Relaxed surfaces of SbNi6O8 (Fm-3m)

Miller indices refer to the conventional cell with roughly a = 8.4 Å. A slab's termination, or an adsorbate's site, needn't be the most stable one. Unless it was free, the lattice is the bulk crystal's, which may come from another functional.

A (100) slab (18 Ni, 24 O and 3 Sb atoms), relaxed in r2SCAN with the first 15 atoms held:
45
Lattice="6.0028 0 0 0 6.0099 0 0 0 25.038" pbc="T T F"
Ni 2.994 0 11.39
O 1.588 1.602 11.387
O 4.4 1.602 11.393
Sb 2.994 3.005 11.39
Ni 5.996 3.005 11.39
O 1.588 4.408 11.387
O 4.4 4.408 11.393
O 2.995 3.005 13.376
O 2.986 0 13.51
Ni 1.49 1.502 13.514
Ni 4.491 1.502 13.514
O 5.997 3.005 13.517
Ni 1.49 4.507 13.514
Ni 4.491 4.507 13.514
O 5.988 0 13.651
Sb 0.003 0 6.482
Ni 3.008 0 7.3
O 1.365 1.363 7.271
O 4.643 1.364 7.267
Ni 0.009 3.005 7.294
O 1.365 4.647 7.271
O 4.643 4.646 7.267
Ni 1.404 1.424 9.242
Ni 4.578 1.421 9.24
Ni 1.404 4.586 9.242
Ni 4.578 4.589 9.24
O 2.994 0 9.364
O 5.995 0 9.359
O 2.996 3.005 9.439
O 5.994 3.005 9.36
Ni 2.988 0 15.625
O 1.392 1.406 15.58
O 4.581 1.406 15.58
Ni 5.99 3.005 15.63
O 1.392 4.603 15.58
O 4.581 4.604 15.58
Sb 5.988 0 15.677
O 2.984 0 17.63
O 5.989 0 17.641
O 5.982 3.005 17.629
Ni 1.588 1.596 17.735
Ni 4.385 1.598 17.736
Ni 1.588 4.414 17.735
Ni 4.385 4.412 17.736
O 2.984 3.005 18.003
